Relaxed crystal structures

NaFeMo2O8 (C2/c), relaxed in r2SCAN+U:
{"group": "C2/c", "cell": {"a": 9.894, "b": 5.266, "c": 13.616, "beta": 91.03}, "sites": [["Na", "4e", 0, 0.0756, 0.25], ["Fe", "4a", 0, 0, 0], ["Mo", "8f", 0.1778, 0.4642, 0.6194], ["O", "8f", 0.0792, 0.1773, 0.6183], ["O", "8f", 0.103, 0.3171, 0.0369], ["O", "8f", 0.1512, 0.1003, 0.4149], ["O", "8f", 0.1723, 0.3978, 0.2339]]}

FeTaO4 (I41md), relaxed in r2SCAN+U:
{"group": "I4_1md", "cell": {"a": 6.623, "c": 6.097}, "sites": [["Fe", "4a", 0, 0, 0], ["Ta", "4a", 0, 0, 0.5118], ["O", "8b", 0, 0.3018, -0.0056], ["O", "8b", 0, 0.3028, 0.5074]]}

FeTaO4 (P-421m), relaxed in r2SCAN+U:
{"group": "P-42_1m", "cell": {"a": 4.677, "c": 6.105}, "sites": [["Fe", "2c", 0, 0.5, 0.1248], ["Ta", "2c", 0, 0.5, 0.638], ["O", "4e", 0.3022, 0.8022, 0.1302], ["O", "4e", 0.3013, 0.8013, 0.6173]]}

NaFeO2 (R-3m), relaxed in r2SCAN+U:
{"group": "R-3m", "cell": {"a": 3.029, "c": 16.041}, "sites": [["Na", "3a", 0, 0, 0], ["Fe", "3b", 0, 0, 0.5], ["O", "6c", 0, 0, 0.2344]]}

FeNbO4 (I41md), relaxed in r2SCAN+U:
{"group": "I4_1md", "cell": {"a": 6.631, "c": 6.089}, "sites": [["Fe", "4a", 0, 0, 0], ["Nb", "4a", 0, 0, 0.511], ["O", "8b", 0, 0.3018, -0.0088], ["O", "8b", 0, 0.3031, 0.5027]]}

Fe2SiO4 (Pnma), relaxed in r2SCAN+U:
{"group": "Pbnm", "cell": {"a": 4.833, "b": 10.502, "c": 6.101}, "sites": [["Fe", "4a", 0, 0, 0], ["Fe", "4c", 0.9845, 0.28, 0.25], ["Si", "4c", 0.4305, 0.0977, 0.25], ["O", "4c", 0.767, 0.0913, 0.25], ["O", "4c", 0.2089, 0.4539, 0.25], ["O", "8d", 0.2907, 0.1664, 0.0365]]}

FeTaO4 (P2/c), relaxed in r2SCAN+U:
{"group": "P2/c", "cell": {"a": 5.435, "b": 5.435, "c": 5.719, "beta": 118.32}, "sites": [["Fe", "2f", 0.5, 0.6189, 0.25], ["Ta", "2e", 0, 0.1357, 0.25], ["O", "4g", 0.1979, 0.1238, 0.655], ["O", "4g", 0.2939, 0.3715, 0.3416]]}

FeTaO4 (P2/c), relaxed in r2SCAN+U:
{"group": "P2/c", "cell": {"a": 4.654, "b": 5.628, "c": 5.013, "beta": 89.86}, "sites": [["Fe", "2f", 0.5, 0.665, 0.25], ["Ta", "2e", 0, 0.1782, 0.25], ["O", "4g", 0.2245, 0.1127, 0.9228], ["O", "4g", 0.2684, 0.3841, 0.4154]]}

FeTaO4 (C2/m), relaxed in r2SCAN+U:
{"group": "C2/m", "cell": {"a": 12.554, "b": 3.843, "c": 6.673, "beta": 107.53}, "sites": [["Ta", "4i", 0.1042, 0, 0.2234], ["Fe", "4i", 0.197, 0, 0.8061], ["O", "4i", 0.1372, 0, 0.508], ["O", "4i", 0.0545, 0, 0.8687], ["O", "4i", 0.3663, 0, 0.8001], ["O", "4i", 0.2564, 0, 0.1486]]}
